Relaxed structures from a DFT study of an O vacancy near the interface of amorphous Al2O3 on amorphous SiO2

They can include metastable forms and reference structures, such as a clean host or a free molecule. Learned potentials proposed many of the starting structures, and made any amorphous part.

A periodic cell (Al52O147Si35, charge +2), relaxed in r2SCAN:
234
Lattice="11 0 0 0 11 0 0 0 24.3453" pbc="T T T"
Al 5.327 0.967 0.058
Al 2.479 2.867 0.07
Al 2.406 8.284 0.071
Si 7.126 7.439 0.216
O 1.045 1.895 0.342
O 2.92 6.294 0.262
O 4.204 8.656 0.335
O 4.071 2.151 0.423
Si 8.897 5.171 0.359
Al 5.989 4.841 0.512
O 2.36 10.22 0.589
Al 0.875 0.147 0.73
Al 10.521 2.805 0.741
O 9.417 1.538 0.99
O 7.636 4.331 1.068
O 6.057 6.557 1.151
Al 9.857 7.741 1.245
O 8.096 8.304 1.247
Al 3.823 9.966 1.554
O 5.091 0.178 1.685
O 2.63 3.659 1.727
O 9.453 6.023 1.669
O 1.94 7.93 1.765
O 5.425 4.087 2.011
Al 2.456 6.263 2.027
Al 4.167 2.914 2.078
Al 8.41 1.214 2.3
O 10.884 3.523 2.33
O 0.63 10.804 2.507
O 10.561 8.454 2.635
O 7.423 10.818 2.704
Al 7.415 9.074 2.811
Al 7.083 4.107 2.869
Al 10.332 5.132 2.924
O 1.155 5.496 2.886
Al 5.461 6.791 2.89
Al 1.292 9.135 2.904
O 5.799 8.474 2.987
O 7.07 2.253 3.117
Al 1.503 3.708 3.113
O 3.105 9.775 3.141
Al 5.868 0.821 3.191
O 3.784 6.295 3.352
O 4.328 1.936 3.537
O 8.724 4.213 3.648
O 9.511 1.382 3.699
Al 0.179 0.865 3.82
O 6.463 5.627 3.819
O 1.441 2.05 3.879
O 8.399 8.444 4.103
O 10.132 6.218 4.286
O 2.748 3.966 4.443
Al 10.205 7.973 4.372
O 0.992 8.57 4.604
Al 8.95 2.727 4.711
Al 3.839 10.166 4.66
O 5.474 10.919 4.699
Al 2.976 2.13 4.8
Al 3.411 5.461 5.006
O 2.735 0.336 5.386
O 10.393 3.511 5.37
Al 9.222 5.208 5.418
O 10.969 0.109 5.476
Al 6.481 5.771 5.635
O 3.606 8.74 5.657
Al 7.939 8.245 5.821
O 7.757 4.017 5.938
O 4.942 4.814 5.955
O 8.075 6.444 6.01
Al 1.95 8.201 6.001
O 8.592 1.605 6.145
O 7.871 10.106 6.103
Al 6.372 0.134 6.232
O 2.354 6.459 6.161
O 6.017 7.51 6.155
O 9.827 8.225 6.177
Al 9.374 0.005 6.269
Al 1.427 0.067 6.53
O 3.348 2.486 6.526
O 6.115 1.91 6.745
O 10.312 5.486 6.824
Al 4.856 3.229 6.872
Al 4.752 8.43 6.947
Al 10.973 3.908 6.953
Al 7.659 2.741 7.142
O 5.589 9.965 7.216
O 1.638 9.479 7.351
O 1.567 4.155 7.59
Al 9.896 7.021 7.604
O 1.22 1.429 7.665
Al 1.975 5.861 7.925
O 9.813 0.046 8.001
Al 2.553 2.762 8.194
O 9.957 3.049 8.222
O 0.57 7.006 8.396
O 8.828 8.289 8.491
Al 10.726 1.456 8.628
O 4.466 3.297 8.605
O 3.555 5.979 8.558
O 4.008 8.792 8.552
O 7.374 3.428 8.789
O 8.738 5.849 8.764
Al 2.433 9.4 9.028
Al 5.672 9.675 8.991
Al 8.88 9.935 9.082
O 7.267 10.575 9.187
Al 8.976 4.196 9.312
Al 7.839 7.194 9.458
O 5.019 0.153 9.726
Al 5.802 3.703 9.721
O 6.273 8.041 9.655
O 1.93 2.727 9.886
O 2.431 10.877 9.989
O 1.667 5.468 10.183
Al 3.671 5.545 10.25
Al 0.684 6.946 10.206
O 10.923 1.038 10.301
O 1.911 8.255 10.349
O 5.544 5.304 10.367
Al 6.648 0.725 10.502
O 9.531 9.929 10.677
O 9.874 4.157 10.806
Al 1.696 1.268 10.903
O 8.323 1.256 10.881
O 5.952 2.464 10.996
O 10.279 7.296 11.1
Si 9.651 0.42 11.239
O 7.771 6.769 11.153
Al 4.058 10.841 11.162
Al 1.485 3.993 11.274
O 4.028 6.982 11.264
Al 5.889 7.037 11.255
O 3.309 4.204 11.624
Si 2.893 8.064 11.721
O 5.839 10.959 11.93
O 3.619 9.414 12.014
O 3.161 1.061 12.074
O 7.654 4.02 12.065
Si 9.072 7.104 12.144
O 0.975 2.378 12.212
Si 9.235 4.301 12.318
Si 6.474 3.044 12.499
O 0.897 4.945 12.634
O 10.183 0.604 12.744
O 1.908 7.404 12.789
O 6.07 7.865 12.797
O 9.308 5.755 12.993
O 8.638 8.282 13.147
O 5.354 3.974 13.201
Si 3.74 4.101 13.231
Si 10.801 2.006 13.329
O 9.724 3.179 13.332
O 6.885 1.78 13.419
Si 6.15 0.316 13.492
Si 1.619 5.995 13.596
Si 3.298 1.176 13.729
Si 7.144 8.485 13.824
O 3.19 2.768 13.986
O 3.104 5.381 13.986
O 6.992 10.107 14.097
O 4.716 0.564 14.19
O 2.168 0.289 14.44
O 0.672 6.377 14.813
O 0.172 1.775 14.865
O 7.08 7.803 15.281
Si 1.078 0.65 15.601
O 0.246 10.376 16.084
Si 10.959 6.521 16.245
O 10.335 8.005 16.432
O 9.768 5.443 16.472
O 1.841 1.288 16.844
Si 6.859 7.862 16.885
O 5.387 7.275 17.222
Si 10.679 9.369 17.227
O 1.106 6.276 17.34
O 7.051 9.432 17.365
O 8.103 1.209 17.629
O 7.793 6.75 17.6
O 1.679 3.711 17.684
Si 8.822 5.526 17.799
O 3.179 8.288 17.901
O 8.174 4.024 18.01
O 9.434 10.019 18.001
Si 7.945 10.608 18.105
Si 1.863 2.193 18.164
O 3.407 5.649 18.247
Si 1.847 5.205 18.272
Si 4.198 7.077 18.267
O 0.711 9.043 18.409
Si 7.987 2.527 18.635
O 3.293 1.993 18.9
O 9.745 6.045 19.035
Si 2.197 8.984 18.972
O 0.742 1.659 19.238
O 6.514 2.302 19.31
O 2.672 10.479 19.259
O 7.312 10.786 19.606
O 1.117 5.174 19.731
O 4.682 7.219 19.828
O 9.046 2.388 19.888
Si 3.343 0.757 19.95
Si 6.343 0.953 20.212
O 4.845 0.395 20.282
Si 10.676 5.674 20.306
O 2.293 8.092 20.33
Si 0.799 1.327 20.841
Si 3.624 7.489 21.029
O 9.727 4.643 21.11
O 2.384 1.162 21.226
O 10.981 0.03 21.34
Si 9.588 3.073 21.263
O 0.016 6.746 21.434
O 0.078 2.537 21.631
O 6.621 1.331 21.741
O 3.313 6.192 21.933
O 4.29 8.584 22.017
O 9.911 8.878 22.163
O 8.604 2.764 22.516
Si 0.016 7.787 22.64
Si 10.094 10.421 22.563
O 8.657 0.128 22.74
Si 7.746 1.443 22.877
O 1.517 8.283 22.969
O 2.432 4.073 23.238
Si 3.398 5.348 23.293
Si 5.029 9.126 23.3
O 5.042 10.697 23.321
O 6.476 8.406 23.493
O 4.933 4.877 23.554
O 7.973 6.237 23.846
O 10.78 10.408 24.02
O 10.492 7.263 24.092
O 10.034 4.222 24.184
O 6.917 1.612 24.274

A periodic cell (Al52O147Si35), relaxed in r2SCAN:
234
Lattice="11 0 0 0 11 0 0 0 24.3453" pbc="T T T"
Al 5.343 1.001 0.122
Al 2.48 2.9 0.148
Al 2.373 8.428 0.055
O 2.877 6.334 0.229
Si 7.131 7.428 0.217
O 4.182 8.706 0.34
O 1.027 1.939 0.364
Si 8.888 5.158 0.399
O 4.069 2.165 0.493
Al 5.971 4.815 0.561
O 2.376 10.298 0.619
Al 0.865 0.209 0.785
Al 10.504 2.8 0.852
O 7.625 4.355 1.107
O 6.05 6.553 1.125
O 9.433 1.524 1.19
Al 9.852 7.755 1.237
O 8.093 8.312 1.232
O 9.517 6.035 1.649
Al 3.844 9.996 1.622
O 5.127 0.199 1.732
O 1.872 8.012 1.712
O 2.615 3.656 1.79
Al 2.367 6.328 1.958
O 5.41 4.117 2.062
Al 4.163 2.934 2.175
O 10.897 3.513 2.416
O 0.611 10.877 2.541
Al 8.489 1.277 2.577
O 10.521 8.526 2.61
Al 5.411 6.812 2.844
Al 7.406 9.1 2.812
O 7.483 10.841 2.782
O 1.152 5.521 2.908
O 5.775 8.5 2.882
Al 1.257 9.197 2.903
Al 7.116 4.119 2.963
Al 10.291 5.126 2.987
O 7.054 2.28 3.074
Al 1.5 3.694 3.212
O 3.686 6.438 3.213
O 3.064 9.868 3.19
Al 5.913 0.861 3.259
O 4.39 1.981 3.634
O 8.724 4.375 3.678
O 6.377 5.676 3.838
Al 0.269 0.894 3.949
O 9.545 1.37 4.007
O 1.597 2.027 3.982
O 8.376 8.381 4.071
O 10.158 6.25 4.323
Al 10.197 7.976 4.335
O 2.758 4.075 4.453
O 0.985 8.52 4.535
Al 3.86 10.279 4.692
O 5.543 10.819 4.674
Al 3.127 5.725 4.835
Al 3.145 2.33 5.008
Al 9.275 2.402 5.447
O 10.703 3.431 5.394
Al 9.157 5.154 5.36
O 0.231 10.882 5.458
O 2.985 0.517 5.604
Al 6.267 6.003 5.631
O 3.576 8.794 5.624
O 4.555 5.562 5.835
Al 7.907 8.224 5.79
O 7.987 6.375 5.981
Al 1.896 8.3 5.984
O 8.245 3.71 6.084
O 6.1 7.76 6.092
O 7.986 10.043 6.096
Al 6.514 0.034 6.207
O 2.107 6.565 6.152
O 9.827 8.325 6.182
Al 9.69 10.459 6.444
O 6.622 1.679 6.521
Al 1.583 0.137 6.587
O 9.503 1.256 6.748
O 3.544 2.92 6.703
O 10.296 5.515 6.747
Al 4.75 8.541 6.899
Al 10.976 3.958 7.024
Al 6.89 3.269 7.113
Al 4.504 4.436 7.3
O 5.627 10.005 7.269
O 1.69 9.501 7.35
Al 9.857 6.947 7.631
O 1.263 1.454 7.691
O 1.56 4.222 7.652
Al 1.92 5.913 7.89
Al 2.52 2.801 8.247
O 10.128 10.492 8.184
Al 10.509 1.334 8.334
O 3.64 5.82 8.324
O 10.139 3.13 8.369
O 0.517 6.982 8.442
O 8.78 8.139 8.527
O 4.003 8.757 8.524
O 8.712 5.716 8.738
O 7.334 3.323 8.921
O 4.228 3.561 9.038
Al 2.431 9.387 9.015
Al 5.718 9.62 9.013
Al 8.946 9.729 9.236
Al 8.956 4.055 9.305
O 7.329 10.4 9.339
Al 7.755 7.015 9.409
O 6.223 7.921 9.618
O 5.058 0.13 9.72
Al 5.833 3.632 9.841
O 1.902 2.727 9.929
O 2.426 10.864 9.966
Al 3.748 5.314 10.128
O 1.784 5.455 10.107
O 10.829 1.044 10.179
Al 0.699 6.883 10.227
O 1.91 8.214 10.312
O 5.629 5.274 10.412
Al 6.672 0.657 10.528
Al 1.574 1.242 10.818
O 9.53 9.88 10.848
O 8.295 1.24 10.938
O 9.734 4.156 10.869
O 5.927 2.406 11.126
O 7.788 6.754 11.138
O 4.012 6.859 11.123
Al 4.026 10.836 11.111
Si 9.654 0.429 11.214
Al 1.518 3.961 11.248
Al 5.87 6.962 11.226
O 10.328 7.26 11.158
Si 2.949 7.982 11.623
O 3.311 4.147 11.684
O 3.711 9.322 11.869
O 5.812 10.921 11.949
O 3.075 0.976 12.073
Si 9.07 7.085 12.137
O 0.945 2.385 12.193
O 7.575 4.003 12.28
Si 9.162 4.299 12.377
O 0.895 5.001 12.534
Si 6.429 2.967 12.624
O 10.197 0.633 12.724
O 2.014 7.394 12.782
O 6.026 7.763 12.79
O 9.275 5.762 13.036
O 8.597 8.258 13.14
Si 10.79 2.027 13.315
O 5.29 3.863 13.347
Si 3.685 4.018 13.283
O 9.737 3.215 13.399
Si 6.093 0.243 13.511
O 6.852 1.692 13.533
Si 1.627 5.993 13.546
Si 3.232 1.097 13.71
Si 7.099 8.412 13.797
O 3.098 2.681 14.013
O 3.039 5.298 14.042
O 6.9 10.014 14.129
O 4.647 0.491 14.192
O 2.121 0.202 14.453
O 0.654 6.401 14.747
O 0.168 1.771 14.857
O 7.056 7.717 15.259
Si 1.05 0.64 15.592
O 0.206 10.391 16.122
Si 10.973 6.521 16.189
O 9.792 5.437 16.44
O 10.338 7.996 16.419
O 1.825 1.294 16.826
Si 6.867 7.836 16.852
O 5.399 7.274 17.244
Si 10.677 9.347 17.237
O 1.135 6.279 17.275
O 7.077 9.416 17.302
O 8.156 1.185 17.602
O 7.802 6.732 17.579
O 1.685 3.732 17.675
Si 8.845 5.522 17.763
O 3.203 8.309 17.913
O 8.201 4.015 17.965
O 9.435 9.966 18.042
Si 1.859 2.207 18.136
Si 7.957 10.584 18.07
Si 1.855 5.231 18.248
O 3.416 5.669 18.256
Si 4.212 7.093 18.29
O 0.72 9.005 18.406
Si 8.016 2.517 18.592
O 3.293 2.004 18.864
O 9.761 6.062 18.996
Si 2.204 8.991 18.977
O 0.743 1.689 19.219
O 6.528 2.286 19.231
O 2.643 10.5 19.247
O 7.285 10.761 19.548
O 1.125 5.232 19.707
O 4.695 7.239 19.849
Si 3.334 0.776 19.924
O 9.059 2.416 19.855
O 4.838 0.403 20.231
Si 6.341 0.947 20.15
Si 10.683 5.728 20.287
O 2.314 8.108 20.334
Si 0.801 1.37 20.827
O 9.738 4.687 21.078
Si 3.639 7.514 21.059
O 2.389 1.199 21.198
Si 9.589 3.117 21.233
O 10.978 0.081 21.325
O -0.001 6.82 21.401
O 0.082 2.59 21.598
O 6.647 1.327 21.66
O 3.329 6.202 21.936
O 4.293 8.629 22.03
O 9.908 8.95 22.159
O 8.574 2.825 22.452
Si 0.019 7.857 22.625
Si 10.105 10.489 22.575
O 8.679 0.214 22.759
Si 7.72 1.504 22.835
O 1.526 8.365 22.922
O 2.452 4.073 23.268
Si 3.398 5.365 23.315
Si 5.041 9.155 23.328
O 5.106 10.728 23.354
O 6.466 8.386 23.487
O 4.933 4.898 23.579
O 8.015 6.246 23.854
O 10.825 10.477 24.006
O 10.524 7.338 24.076
O 6.874 1.73 24.189
O 10.002 4.171 24.229

A periodic cell (Al52O147Si35, charge +1, net moment 1 μB), relaxed in r2SCAN:
234
Lattice="11 0 0 0 11 0 0 0 24.3453" pbc="T T T"
Al 5.299 0.962 0.073
Al 2.459 2.874 0.092
Al 2.371 8.301 0.071
O 2.873 6.298 0.243
Si 7.117 7.436 0.213
O 1.026 1.893 0.34
O 4.175 8.652 0.325
O 4.052 2.155 0.447
Si 8.866 5.153 0.353
Al 5.949 4.833 0.518
O 2.341 10.219 0.606
Al 10.493 2.789 0.748
Al 0.857 0.152 0.75
O 9.384 1.529 1.02
O 7.596 4.327 1.047
O 6.036 6.553 1.124
Al 9.838 7.718 1.256
O 8.083 8.292 1.252
Al 3.808 9.942 1.578
O 5.075 0.156 1.683
O 2.611 3.681 1.728
O 9.445 5.999 1.651
O 1.899 7.935 1.758
O 5.394 4.114 2.028
Al 2.406 6.258 2.011
Al 4.144 2.929 2.106
O 10.888 3.505 2.314
Al 8.402 1.227 2.36
O 0.59 10.81 2.521
O 10.528 8.455 2.638
O 7.416 10.813 2.712
Al 7.389 9.072 2.817
Al 7.077 4.096 2.876
Al 10.288 5.095 2.937
O 1.113 5.498 2.895
Al 5.436 6.782 2.865
O 5.767 8.472 2.93
Al 1.256 9.139 2.91
O 7.014 2.245 3.061
Al 1.479 3.698 3.127
Al 5.847 0.814 3.192
O 3.068 9.773 3.157
O 3.743 6.318 3.301
O 4.318 1.929 3.541
O 8.739 4.167 3.584
O 9.493 1.397 3.76
O 6.472 5.654 3.805
Al 0.17 0.883 3.851
O 1.472 2.027 3.87
O 8.362 8.443 4.118
O 10.062 6.226 4.266
O 2.721 3.984 4.42
Al 10.168 7.976 4.377
O 0.952 8.588 4.608
Al 3.813 10.178 4.672
O 5.465 10.869 4.678
Al 2.998 2.168 4.838
Al 9.007 2.77 4.804
Al 3.333 5.51 4.958
O 10.522 3.518 5.322
O 2.752 0.366 5.425
Al 9.188 5.256 5.444
O 10.97 0.131 5.51
Al 6.383 5.865 5.63
O 3.567 8.753 5.673
Al 7.921 8.261 5.846
O 7.912 3.97 5.853
O 4.821 4.981 5.867
Al 1.904 8.226 6.012
O 8.009 6.439 6.066
O 2.281 6.487 6.138
O 6.01 7.61 6.099
O 7.895 10.13 6.119
Al 6.357 0.112 6.224
O 9.808 8.186 6.183
Al 9.37 0.075 6.326
O 8.634 1.67 6.251
O 3.415 2.576 6.53
Al 1.435 0.084 6.552
O 6.075 1.821 6.712
O 10.319 5.492 6.807
Al 4.912 3.401 6.931
Al 0.018 3.922 6.935
Al 4.729 8.45 6.951
Al 7.498 2.81 7.115
O 5.604 9.95 7.234
O 1.624 9.489 7.371
O 1.607 4.178 7.583
Al 9.909 7.007 7.624
O 1.281 1.427 7.691
Al 1.991 5.88 7.896
O 9.862 0.046 8.046
Al 2.595 2.781 8.204
O 10.115 3.087 8.272
O 0.582 7.005 8.402
O 3.563 6.022 8.542
O 8.853 8.274 8.516
O 4.009 8.801 8.567
Al 10.787 1.474 8.659
O 4.382 3.301 8.693
O 8.796 5.823 8.795
O 7.499 3.329 8.868
Al 2.435 9.405 9.039
Al 5.698 9.659 8.999
Al 8.918 9.923 9.106
O 7.297 10.535 9.227
Al 9.061 4.154 9.321
Al 7.857 7.159 9.454
O 6.285 8.005 9.64
O 5.043 0.14 9.727
Al 5.853 3.695 9.656
O 1.896 2.726 9.896
O 2.446 10.876 10.011
O 1.693 5.466 10.191
Al 3.696 5.511 10.217
Al 0.705 6.934 10.205
O 10.94 1.024 10.337
O 5.573 5.288 10.35
O 1.921 8.251 10.357
Al 6.67 0.721 10.499
O 9.572 9.902 10.704
O 9.94 4.144 10.842
O 8.338 1.214 10.943
Al 1.709 1.27 10.918
O 5.98 2.464 10.976
O 10.313 7.277 11.124
O 7.795 6.758 11.156
Al 5.902 7.008 11.233
Al 4.073 10.834 11.154
Si 9.676 0.392 11.27
Al 1.478 3.99 11.267
O 4.043 6.952 11.25
O 3.312 4.187 11.623
Si 2.922 8.046 11.709
O 5.846 10.962 11.932
O 3.651 9.395 12.001
O 3.184 1.052 12.083
O 7.69 4.009 12.069
Si 9.092 7.088 12.147
O 0.999 2.368 12.246
Si 9.266 4.29 12.335
Si 6.492 3.042 12.472
O 0.916 4.938 12.648
O 10.211 0.584 12.777
O 1.948 7.4 12.799
O 6.081 7.857 12.773
O 9.323 5.747 13.011
O 5.377 3.979 13.178
Si 3.762 4.091 13.216
O 8.652 8.268 13.152
Si 10.819 1.995 13.345
O 6.885 1.786 13.421
O 9.743 3.17 13.361
Si 6.165 0.317 13.486
Si 1.652 5.989 13.592
Si 3.326 1.171 13.731
Si 7.149 8.479 13.801
O 3.23 2.762 13.996
O 3.131 5.368 13.989
O 7.008 10.101 14.087
O 4.736 0.546 14.204
O 2.192 0.288 14.447
O 0.709 6.375 14.817
O 0.187 1.77 14.887
O 7.063 7.791 15.26
Si 1.102 0.645 15.602
O 0.279 10.363 16.084
Si 10.973 6.517 16.231
O 10.339 7.998 16.415
O 9.784 5.437 16.461
O 1.858 1.283 16.85
Si 6.858 7.853 16.86
O 5.391 7.269 17.225
Si 10.688 9.359 17.212
O 1.105 6.282 17.347
O 7.057 9.425 17.335
O 8.112 1.204 17.6
O 7.799 6.744 17.573
O 1.672 3.715 17.686
Si 8.829 5.523 17.78
O 3.182 8.286 17.897
O 8.176 4.021 17.986
O 9.439 10.015 17.975
Si 7.949 10.603 18.073
Si 1.86 2.196 18.163
O 3.404 5.647 18.248
Si 1.843 5.207 18.275
Si 4.198 7.074 18.268
O 0.705 9.024 18.407
Si 7.988 2.522 18.607
O 3.287 2.002 18.907
O 9.741 6.043 19.025
Si 2.193 8.979 18.965
O 0.737 1.66 19.23
O 2.656 10.48 19.24
O 6.51 2.29 19.268
O 7.309 10.776 19.568
O 1.112 5.18 19.733
O 4.678 7.214 19.829
Si 3.333 0.751 19.94
O 9.041 2.388 19.863
O 4.84 0.378 20.242
Si 6.337 0.941 20.173
Si 10.666 5.678 20.305
O 2.292 8.091 20.323
Si 0.788 1.323 20.833
Si 3.618 7.486 21.031
O 9.716 4.639 21.094
O 2.374 1.147 21.216
Si 9.575 3.069 21.246
O 10.959 0.03 21.319
O 10.995 6.751 21.434
O 0.067 2.536 21.615
O 6.615 1.315 21.696
O 3.293 6.185 21.922
O 4.292 8.578 22.011
O 9.898 8.886 22.16
O 8.578 2.759 22.483
Si 0.007 7.8 22.64
Si 10.081 10.43 22.558
O 8.642 0.133 22.732
Si 7.716 1.441 22.853
O 1.513 8.301 22.945
O 2.412 4.062 23.234
Si 3.366 5.346 23.291
Si 5.012 9.128 23.305
O 5.019 10.701 23.314
O 6.464 8.416 23.499
O 4.901 4.877 23.552
O 7.979 6.249 23.836
O 10.783 10.432 24.002
O 10.504 7.289 24.099
O 6.873 1.627 24.227
O 9.995 4.194 24.172

A periodic cell (Al52O147Si35, charge +1, net moment 1 μB), relaxed in r2SCAN:
234
Lattice="11 0 0 0 11 0 0 0 24.3453" pbc="T T T"
Al 2.157 8.866 0.003
Al 5.41 1.061 0.064
Al 2.47 2.849 0.085
O 0.943 1.99 0.234
Si 7.085 7.496 0.178
O 3.991 8.912 0.236
O 4.114 2.2 0.416
Si 8.841 5.245 0.38
O 3.094 6.092 0.403
Al 5.917 4.855 0.526
O 2.199 10.561 0.653
Al 10.503 2.889 0.798
Al 0.514 0.359 0.861
O 7.583 4.416 1.074
O 5.997 6.603 1.061
O 9.669 1.407 1.224
Al 9.851 7.79 1.192
O 8.085 8.36 1.183
Al 3.729 10.195 1.547
O 1.845 8.113 1.602
O 5.121 0.263 1.686
O 9.446 6.092 1.659
O 2.553 3.478 1.782
Al 2.364 6.437 1.933
O 5.374 4.134 2.034
Al 4.155 2.912 2.12
O 10.849 3.55 2.401
Al 8.52 1.28 2.526
O 10.519 8.529 2.589
O 0.531 10.906 2.615
Al 5.352 6.891 2.745
O 7.497 10.865 2.741
O 1.142 5.552 2.817
O 5.786 8.547 2.845
Al 7.417 9.12 2.767
Al 7.093 4.156 2.896
Al 1.231 9.239 2.881
O 7.076 2.301 2.993
Al 10.269 5.172 2.954
O 3.033 9.935 3.141
Al 5.925 0.881 3.209
Al 1.487 3.741 3.17
O 3.658 6.541 3.27
O 4.382 1.991 3.614
O 8.678 4.414 3.676
O 6.344 5.759 3.72
Al 0.23 0.943 3.991
O 9.506 1.42 4.006
O 8.384 8.417 4.047
O 1.523 2.107 4.054
O 10.167 6.266 4.32
Al 10.195 7.995 4.314
O 2.773 4.123 4.42
O 0.983 8.543 4.527
Al 3.842 10.328 4.638
O 5.537 10.847 4.639
Al 3.219 5.732 4.864
Al 3.12 2.361 4.973
Al 9.15 5.181 5.349
Al 9.208 2.477 5.405
O 10.589 3.552 5.399
Al 6.271 6.163 5.441
O 0.186 10.926 5.487
O 2.961 0.546 5.582
O 3.572 8.853 5.592
Al 7.921 8.273 5.76
O 4.706 5.441 5.874
O 7.938 6.4 5.934
O 6.071 7.849 5.999
Al 1.913 8.315 5.966
O 8.125 3.754 6.069
O 7.975 10.088 6.067
Al 6.48 0.028 6.173
O 2.214 6.588 6.188
O 9.801 8.334 6.181
Al 9.649 10.555 6.438
Al 1.569 0.151 6.58
O 6.521 1.661 6.56
O 9.431 1.351 6.74
O 3.502 2.942 6.689
O 10.248 5.579 6.768
Al 4.736 8.605 6.872
Al 10.938 4.028 7.032
Al 6.982 3.135 7.209
O 1.686 9.517 7.34
O 5.639 10.025 7.285
Al 4.409 4.401 7.357
O 1.538 4.253 7.642
Al 9.87 7.026 7.643
O 1.226 1.483 7.67
Al 1.923 5.935 7.951
Al 2.457 2.789 8.22
O 10.093 10.568 8.168
Al 10.481 1.39 8.338
O 10.108 3.188 8.374
O 3.654 5.785 8.352
O 0.522 7.023 8.457
O 3.994 8.759 8.501
O 8.797 8.186 8.556
O 8.681 5.761 8.755
O 7.324 3.376 8.956
O 4.313 3.504 8.991
Al 2.431 9.409 9.01
Al 5.725 9.63 9.025
Al 8.961 4.125 9.346
Al 8.957 9.779 9.252
O 7.333 10.412 9.358
Al 7.772 7.073 9.451
O 6.221 7.942 9.641
O 5.069 0.138 9.733
O 1.914 2.764 9.914
Al 5.826 3.642 9.916
O 2.43 10.896 9.945
O 1.789 5.5 10.085
O 10.837 1.097 10.169
Al 3.748 5.372 10.188
Al 0.691 6.928 10.258
O 1.911 8.25 10.325
O 5.612 5.292 10.447
Al 6.681 0.655 10.56
Al 1.589 1.274 10.813
O 8.306 1.272 10.918
O 9.745 4.2 10.897
O 9.566 9.926 10.851
O 4.012 6.911 11.142
Al 4.035 10.863 11.118
Si 9.671 0.477 11.217
O 5.938 2.403 11.165
Al 1.517 3.989 11.246
O 7.78 6.781 11.173
O 10.308 7.296 11.175
Al 5.874 6.991 11.269
Si 2.941 8.029 11.649
O 3.32 4.176 11.669
O 3.7 9.368 11.894
O 3.087 1.025 12.045
O 5.828 10.92 11.973
O 0.954 2.425 12.183
Si 9.062 7.12 12.177
O 7.591 4 12.301
Si 9.173 4.329 12.412
O 0.907 5.054 12.51
O 10.207 0.682 12.724
Si 6.447 2.964 12.666
O 2.004 7.43 12.796
O 6.016 7.766 12.839
O 9.274 5.793 13.065
O 8.579 8.287 13.177
Si 10.817 2.062 13.333
Si 3.692 4.031 13.282
O 9.771 3.256 13.426
O 5.294 3.866 13.353
Si 6.085 0.244 13.543
O 6.865 1.686 13.564
Si 1.638 6.018 13.554
Si 3.217 1.115 13.69
Si 7.084 8.412 13.861
O 3.081 2.7 13.995
O 3.057 5.322 14.021
O 4.628 0.518 14.186
O 6.865 10.012 14.185
O 2.087 0.19 14.365
O 0.679 6.388 14.769
O 0.205 1.793 14.867
O 7.055 7.704 15.312
Si 1.058 0.605 15.557
O 0.159 10.388 16.073
Si 0.024 6.463 16.23
O 9.81 5.409 16.436
O 10.443 7.95 16.489
O 1.923 1.185 16.77
Si 6.877 7.772 16.919
Si 10.716 9.349 17.241
O 1.174 6.11 17.291
O 5.436 7.139 17.304
O 7.066 9.349 17.389
O 8.179 1.116 17.605
O 7.859 6.692 17.617
O 1.611 3.551 17.757
Si 8.884 5.461 17.774
O 3.143 8.03 17.847
O 8.249 3.95 17.943
Si 1.871 2.016 18.139
O 9.449 9.9 18.057
Si 7.974 10.528 18.113
Si 1.877 5.058 18.277
O 3.457 5.444 18.256
Si 4.211 6.894 18.3
O 0.816 9.14 18.387
Si 8.065 2.461 18.58
O 3.288 1.891 18.912
Si 2.299 8.896 18.903
O 9.805 5.942 19.026
O 0.771 1.309 19.137
O 3.034 10.305 19.073
O 6.577 2.268 19.222
O 7.336 10.753 19.603
O 1.176 5.132 19.745
O 9.119 2.343 19.839
Si 3.425 0.613 19.904
O 4.64 7.112 19.866
Si 6.417 0.969 20.194
Si 10.725 5.601 20.314
O 2.299 8.085 20.31
O 4.921 0.456 20.376
Si 0.823 1.143 20.771
O 2.375 0.814 21.146
O 9.79 4.563 21.132
Si 3.614 7.504 21.069
Si 9.756 2.976 21.202
O 10.842 0.053 21.439
O 0.31 2.544 21.372
O 0.045 6.705 21.419
O 6.798 1.441 21.667
O 4.286 8.708 21.93
O 3.307 6.276 22.053
O 9.871 8.809 22.157
O 8.964 2.497 22.532
Si 0.023 7.757 22.611
Si 10.018 10.33 22.639
Si 7.837 1.39 22.874
O 1.493 8.39 22.872
O 8.548 10.944 22.883
O 2.489 4.041 23.224
Si 3.457 5.318 23.347
Si 4.961 9.249 23.259
O 5.112 10.821 23.279
O 5.016 4.833 23.454
O 6.364 8.461 23.503
O 7.989 6.329 23.821
O 10.568 7.249 24.084
O 10.753 10.284 24.088
O 7.007 1.696 24.231
O 9.932 4.236 24.216
